Relaxed crystal structures

NiV2O6 (P21/c), relaxed in r2SCAN:
{"group": "P2_1/c", "cell": {"a": 7.418, "b": 4.433, "c": 5.492, "beta": 102.37}, "sites": [["Ni", "2a", 0, 0, 0], ["V", "4e", 0.3218, 0.9896, 0.7533], ["O", "4e", 0.2388, 0.2423, 0.0336], ["O", "4e", 0.5572, 0.235, 0.8918], ["O", "4e", 0.8783, 0.2971, 0.7461]]}

CoVO4 (P2/c), no spin, relaxed in r2SCAN:
{"group": "P2/c", "cell": {"a": 4.256, "b": 5.34, "c": 4.729, "beta": 89.61}, "sites": [["Co", "2f", 0.5, 0.6413, 0.25], ["V", "2e", 0, 0.1671, 0.25], ["O", "4g", 0.2311, 0.119, 0.9242], ["O", "4g", 0.2662, 0.3827, 0.4164]]}

Co2V3O10 (C2/m), relaxed in r2SCAN:
{"group": "C2/m", "cell": {"a": 4.67, "b": 13.581, "c": 4.283, "beta": 90.65}, "sites": [["Co", "4g", 0, 0.1986, 0], ["V", "2a", 0, 0, 0], ["V", "4h", 0, 0.3885, 0.5], ["O", "4i", 0.3292, 0, 0.2817], ["O", "8j", 0.1653, 0.2991, 0.7586], ["O", "8j", 0.1702, 0.0982, 0.764]]}

Co2V3O10 (C2), relaxed in r2SCAN:
{"group": "C2", "cell": {"a": 4.679, "b": 13.806, "c": 4.303, "beta": 90.6}, "sites": [["Co", "2a", 0, 0.205, 0], ["Co", "2a", 0, 0.81, 0], ["V", "2a", 0, 0.0101, 0], ["V", "2b", 0, 0.6199, 0.5], ["V", "2b", 0, 0.3969, 0.5], ["O", "4c", 0.3244, 0.0078, 0.2808], ["O", "4c", 0.8212, 0.1005, 0.2416], ["O", "4c", 0.831, 0.9093, 0.2259], ["O", "4c", 0.3496, 0.207, 0.2448], ["O", "4c", 0.3274, 0.813, 0.2537]]}

CoV2O6 (P42/mnm), relaxed in r2SCAN:
{"group": "P4_2/mnm", "cell": {"a": 4.45, "c": 8.434}, "sites": [["Co", "2a", 0, 0, 0], ["V", "4e", 0, 0, 0.3366], ["O", "4f", 0.2976, 0.2976, 0], ["O", "8j", 0.3042, 0.3042, 0.3315]]}

CoV2O6 (P21/c), relaxed in r2SCAN:
{"group": "P2_1/c", "cell": {"a": 7.467, "b": 4.442, "c": 5.496, "beta": 102.63}, "sites": [["Co", "2a", 0, 0, 0], ["V", "4e", 0.3238, 0.9899, 0.7529], ["O", "4e", 0.2418, 0.2466, 0.0319], ["O", "4e", 0.5573, 0.2316, 0.8914], ["O", "4e", 0.8774, 0.2966, 0.7468]]}

NiV2O6 (P-3), relaxed in r2SCAN:
{"group": "P-3", "cell": {"a": 4.837, "c": 4.41}, "sites": [["Ni", "1a", 0, 0, 0], ["V", "2d", "1/3", "2/3", 0.5744], ["O", "6g", 0.3499, 0.003, 0.2644]]}

Co2V3O10 (P-1), relaxed in r2SCAN:
{"group": "P-1", "cell": {"a": 4.646, "b": 7.384, "c": 4.234, "alpha": 90.77, "beta": 90.69, "gamma": 71.2}, "sites": [["V", "1a", 0, 0, 0], ["Co", "2i", 0.3933, 0.2029, 0.5108], ["V", "2i", 0.807, 0.3889, 0.0533], ["O", "2i", 0.3284, 0.0004, 0.2741], ["O", "2i", 0.7227, 0.2035, 0.2487], ["O", "2i", 0.1248, 0.4058, 0.2539], ["O", "2i", 0.5396, 0.5948, 0.2387], ["O", "2i", 0.935, 0.798, 0.2263]]}

Co2V3O10 (C2/m), relaxed in r2SCAN:
{"group": "C2/m", "cell": {"a": 4.648, "b": 13.905, "c": 4.212, "beta": 90.89}, "sites": [["V", "2a", 0, 0, 0], ["Co", "4h", 0, 0.3978, 0.5], ["V", "4g", 0, 0.1952, 0], ["O", "4i", 0.3276, 0, 0.2732], ["O", "8j", 0.8297, 0.1011, 0.2373], ["O", "8j", 0.3317, 0.2034, 0.2458]]}

NiV2O6 (P21/c), relaxed in PBEsol:
{"group": "P2_1/c", "cell": {"a": 7.366, "b": 4.409, "c": 5.427, "beta": 102.15}, "sites": [["Ni", "2a", 0, 0, 0], ["V", "4e", 0.3211, 0.9894, 0.7596], ["O", "4e", 0.2372, 0.2366, 0.0372], ["O", "4e", 0.5575, 0.2348, 0.8928], ["O", "4e", 0.8826, 0.2925, 0.747]]}
